Relaxed structures from a DFT study of these cases:
- Co (P63/mmc)
- pseudomorphic Co on bare TiN(100)

They can include metastable forms and reference structures, such as a clean host or a free molecule. Learned potentials proposed many of the starting structures, and made any amorphous part.

Whole layers (CoN8Ti8, net moment 2 μB), relaxed in r2SCAN+rVV10 with the first 4 atoms held:
17
Lattice="2.4854 -1.6569 0 1.6569 2.4854 0 0 0 36.8" pbc="T T F"
Ti 0 0 2
N 2.071 0.414 2
N 0 0 4.112
Ti 2.071 0.414 4.112
Ti 2.485 -1.657 6.234
N 2.071 0.415 6.228
N 2.485 -1.657 8.332
Ti 2.071 0.415 8.351
Ti 2.485 -1.656 10.447
N 2.07 0.415 10.457
N 2.484 -1.655 12.563
Ti 2.071 0.415 12.554
Ti 0.001 0 14.677
N 2.069 0.416 14.704
N 2.48 -1.653 16.741
Ti 2.05 0.429 16.815
Co 0.158 -0.105 18.704

Whole layers (CoN8Ti8, net moment 2 μB), relaxed in r2SCAN+rVV10 with the first 4 atoms held:
17
Lattice="2.4854 -1.6569 0 1.6569 2.4854 0 0 0 36.8" pbc="T T F"
Ti 0 0 2
N 2.071 0.414 2
N 0 0 4.112
Ti 2.071 0.414 4.112
N 2.071 0.414 6.229
Ti 1.657 2.485 6.235
N 0 0 8.332
Ti 2.071 0.414 8.352
Ti 0 0 10.448
N 2.071 0.414 10.458
Ti 2.072 0.415 12.555
N 1.656 2.484 12.564
Ti 0.001 0.001 14.677
N 2.07 0.412 14.705
N 1.654 2.48 16.742
Ti 2.058 0.393 16.817
Co 2.588 -1.501 18.705

Whole layers (CoN8Ti8, net moment 2 μB), relaxed in r2SCAN+rVV10 with the first 4 atoms held:
17
Lattice="2.4854 -1.6569 0 1.6569 2.4854 0 0 0 36.8" pbc="T T F"
Ti 0 0 2
N 2.071 0.414 2
N 0 0 4.112
Ti 2.071 0.414 4.112
Ti 0 0 6.239
N 2.071 0.414 6.228
N 0 0 8.332
Ti 2.071 0.414 8.353
Ti 0 0 10.439
N 2.071 0.414 10.465
N 0 0 12.558
Ti 2.071 0.414 12.576
Ti 0 0 14.672
N 2.071 0.414 14.693
N 0 0 16.841
Ti 2.071 0.414 16.757
Co 1.243 -0.828 18.82

Whole layers (CoN8Ti8, net moment 1.4 μB), relaxed in PBEsol with the first 4 atoms held:
17
Lattice="2.4854 -1.6569 0 1.6569 2.4854 0 0 0 36.8" pbc="T T F"
Ti 0 0 2
N 2.071 0.414 2
N 0 0 4.112
Ti 2.071 0.414 4.112
Ti 0 0 6.213
N 2.071 0.414 6.211
N 0 0 8.299
Ti 2.071 0.414 8.318
Ti 0.001 0 10.4
N 2.072 0.414 10.407
N 0.001 0 12.505
Ti 2.072 0.414 12.485
Ti 0.001 -0.001 14.597
N 2.072 0.414 14.619
N 0.001 -0.001 16.631
Ti 2.072 0.414 16.709
Co 0.001 -0.001 18.433

Whole layers (CoN8Ti8, net moment 1.4 μB), relaxed in rev-vdW-DF2 with the first 4 atoms held:
17
Lattice="2.4854 -1.6569 0 1.6569 2.4854 0 0 0 36.8" pbc="T T F"
Ti 0 0 2
N 2.071 0.414 2
N 0 0 4.112
Ti 2.071 0.414 4.112
Ti 2.485 -1.657 6.237
N 2.071 0.415 6.233
N 2.484 -1.656 8.341
Ti 2.07 0.415 8.357
Ti 2.484 -1.656 10.462
N 2.07 0.415 10.467
N 2.483 -1.655 12.584
Ti 2.069 0.416 12.567
Ti 2.483 -1.655 14.693
N 2.069 0.416 14.72
N 2.483 -1.655 16.748
Ti 2.068 0.417 16.84
Co 2.482 -1.654 18.588

Whole layers (CoN8Ti8, net moment 1.5 μB), relaxed in RPBE with the first 4 atoms held:
17
Lattice="2.4854 -1.6569 0 1.6569 2.4854 0 0 0 36.8" pbc="T T F"
Ti 0 0 2
N 2.071 0.414 2
N 0 0 4.112
Ti 2.071 0.414 4.112
Ti 0 0 6.28
N 2.071 0.414 6.27
N 0 0 8.412
Ti 2.071 0.414 8.427
Ti 2.485 -1.657 10.563
N 2.071 0.415 10.572
N 2.485 -1.657 12.717
Ti 2.071 0.415 12.708
Ti 2.485 -1.657 14.862
N 2.071 0.415 14.893
N 2.485 -1.656 16.949
Ti 2.07 0.415 17.062
Co 2.484 -1.656 18.847

Whole layers (CoN8Ti8, net moment 1.7 μB), relaxed in r2SCAN+rVV10 with the first 4 atoms held:
17
Lattice="2.4854 -1.6569 0 1.6569 2.4854 0 0 0 36.8" pbc="T T F"
Ti 0 0 2
N 2.071 0.414 2
N 0 0 4.112
Ti 2.071 0.414 4.112
Ti 0 0 6.234
N 2.071 0.414 6.228
N 0 0 8.333
Ti 2.071 0.414 8.35
Ti 0 0 10.449
N 2.071 0.414 10.456
N 0 0 12.567
Ti 2.071 0.414 12.552
Ti 0 0 14.691
N 2.071 0.414 14.706
N 0 0 16.702
Ti 2.071 0.414 16.868
Co 0 0 18.608

Whole layers (Co2N8Ti8, net moment 3.8 μB), relaxed in r2SCAN+rVV10 with the first 4 atoms held:
18
Lattice="2.4854 -1.6569 0 1.6569 2.4854 0 0 0 36.8" pbc="T T F"
Ti 0 0 2
N 2.071 0.414 2
N 0 0 4.112
Ti 2.071 0.414 4.112
Ti 0 0 6.224
N 2.071 0.414 6.23
N 0 0 8.324
Ti 2.071 0.414 8.354
Ti 0.001 0 10.441
N 2.072 0.414 10.45
Ti 2.072 0.414 12.533
N 0.001 0 12.563
Ti 0.001 0 14.674
N 2.072 0.414 14.688
N 0.001 -0.001 16.725
Ti 2.072 0.414 16.79
Co 0.001 -0.001 18.672
Co 2.072 0.414 19.732

Whole layers (Co2N8Ti8, net moment 3.5 μB), relaxed in PBEsol with the first 4 atoms held:
18
Lattice="2.4854 -1.6569 0 1.6569 2.4854 0 0 0 36.8" pbc="T T F"
Ti 0 0 2
N 2.071 0.414 2
N 0 0 4.112
Ti 2.071 0.414 4.112
Ti 0 0 6.213
N 2.071 0.414 6.211
N 0 0 8.297
Ti 2.071 0.414 8.319
Ti 0 0 10.396
N 2.071 0.414 10.408
N 0 0 12.499
Ti 2.071 0.414 12.487
Ti 0 0 14.591
N 2.071 0.414 14.616
N 0 0 16.647
Ti 2.071 0.414 16.691
Co 0 0 18.536
Co 2.071 0.414 19.577

Whole layers (Co2N8Ti8, net moment 3.5 μB), relaxed in rev-vdW-DF2 with the first 4 atoms held:
18
Lattice="2.4854 -1.6569 0 1.6569 2.4854 0 0 0 36.8" pbc="T T F"
Ti 0 0 2
N 2.071 0.414 2
N 0 0 4.112
Ti 2.071 0.414 4.112
Ti 0.001 0 6.236
N 2.072 0.414 6.233
N 0.001 -0.001 8.338
Ti 2.072 0.414 8.361
Ti 0.001 -0.001 10.456
N 2.072 0.414 10.468
N 0.001 -0.001 12.578
Ti 2.072 0.413 12.567
Ti 0.002 -0.001 14.687
N 2.073 0.413 14.715
N 0.002 -0.001 16.764
Ti 2.073 0.413 16.809
Co 0.001 -0.001 18.682
Co 2.072 0.413 19.757

Whole layers (Co2N8Ti8, net moment 3.5 μB), relaxed in RPBE with the first 4 atoms held:
18
Lattice="2.4854 -1.6569 0 1.6569 2.4854 0 0 0 36.8" pbc="T T F"
Ti 0 0 2
N 2.071 0.414 2
N 0 0 4.112
Ti 2.071 0.414 4.112
Ti 2.485 -1.657 6.274
N 2.071 0.415 6.27
N 2.485 -1.657 8.406
Ti 2.071 0.415 8.43
Ti 2.485 -1.657 10.553
N 2.07 0.415 10.569
N 2.484 -1.656 12.709
Ti 2.07 0.415 12.698
Ti 2.484 -1.656 14.848
N 2.07 0.415 14.881
N 2.483 -1.655 16.962
Ti 2.069 0.416 17.003
Co 2.483 -1.655 18.917
Co 2.069 0.416 20.07

Whole layers (Co3N8Ti8, net moment 5.7 μB), relaxed in r2SCAN+rVV10 with the first 4 atoms held:
19
Lattice="2.4854 -1.6569 0 1.6569 2.4854 0 0 0 36.8" pbc="T T F"
Ti 0 0 2
N 2.071 0.414 2
N 0 0 4.112
Ti 2.071 0.414 4.112
N 2.071 0.414 6.23
Ti 1.657 2.485 6.227
N 1.657 2.485 8.329
Ti 2.071 0.414 8.351
N 2.071 0.413 10.447
Ti 1.657 2.484 10.452
Ti 2.071 0.413 12.533
N 1.657 2.484 12.571
N 2.071 0.413 14.698
Ti 1.657 2.484 14.678
N 1.657 2.484 16.71
Ti 2.071 0.413 16.842
Co 1.657 2.484 18.619
Co 2.071 0.414 19.977
Co 2.485 -1.656 21.151

Whole layers (Co3N8Ti8, net moment 4.9 μB), relaxed in PBEsol with the first 4 atoms held:
19
Lattice="2.4854 -1.6569 0 1.6569 2.4854 0 0 0 36.8" pbc="T T F"
Ti 0 0 2
N 2.071 0.414 2
N 0 0 4.112
Ti 2.071 0.414 4.112
Ti 0 0 6.209
N 2.071 0.414 6.212
N 0 0 8.297
Ti 2.071 0.414 8.318
Ti 0 0 10.403
N 2.071 0.414 10.402
Ti 2.071 0.414 12.476
N 1.657 2.485 12.504
N 2.071 0.414 14.619
Ti 1.657 2.485 14.595
N 1.657 2.485 16.624
Ti 2.071 0.414 16.713
Co 1.657 2.485 18.479
Co 2.071 0.414 19.818
Co 1.657 2.485 20.835

Whole layers (Co3N8Ti8, net moment 4.9 μB), relaxed in rev-vdW-DF2 with the first 4 atoms held:
19
Lattice="2.4854 -1.6569 0 1.6569 2.4854 0 0 0 36.8" pbc="T T F"
Ti 0 0 2
N 2.071 0.414 2
N 0 0 4.112
Ti 2.071 0.414 4.112
Ti 2.485 -1.656 6.234
N 2.071 0.415 6.235
N 2.486 -1.656 8.342
Ti 2.071 0.416 8.36
Ti 2.486 -1.655 10.467
N 2.072 0.416 10.465
N 0.001 0.002 12.587
Ti 2.072 0.416 12.561
Ti 0.002 0.002 14.695
N 2.073 0.416 14.724
N 0.001 -0.001 16.744
Ti 2.073 0.413 16.846
Co 0.002 -0.001 18.629
Co 2.073 0.413 19.99
Co 0.001 -0.001 21.04

Whole layers (Co3N8Ti8, net moment 5.2 μB), relaxed in RPBE with the first 4 atoms held:
19
Lattice="2.4854 -1.6569 0 1.6569 2.4854 0 0 0 36.8" pbc="T T F"
Ti 0 0 2
N 2.071 0.414 2
N 0 0 4.112
Ti 2.071 0.414 4.112
N 2.071 0.414 6.27
Ti 1.657 2.485 6.276
Ti 2.071 0.413 8.425
N 1.657 2.484 8.412
N 2.071 0.413 10.565
Ti 1.657 2.484 10.568
Ti 2.071 0.413 12.695
N 1.657 2.484 12.719
N 2.071 0.412 14.892
Ti 1.657 2.484 14.86
N 1.657 2.483 16.944
Ti 2.071 0.412 17.058
Co 1.657 2.483 18.871
Co 2.071 0.412 20.278
Co 1.657 2.483 21.399

Whole layers (Co3N8Ti8, net moment 5.7 μB), relaxed in r2SCAN+rVV10 with the first 4 atoms held:
19
Lattice="2.4854 -1.6569 0 1.6569 2.4854 0 0 0 36.8" pbc="T T F"
Ti 0 0 2
N 2.071 0.414 2
N 0 0 4.112
Ti 2.071 0.414 4.112
Ti 0 0 6.228
N 2.071 0.414 6.23
N 0 0 8.331
Ti 2.071 0.414 8.351
N 2.071 0.414 10.447
Ti 0 0 10.454
Ti 2.071 0.414 12.533
N 0 0 12.573
Ti 0 0 14.681
N 2.071 0.414 14.701
N 0 0 16.706
Ti 2.071 0.415 16.855
Co 0 0 18.624
Co 2.071 0.415 19.956
Co 2.486 -1.656 21.046
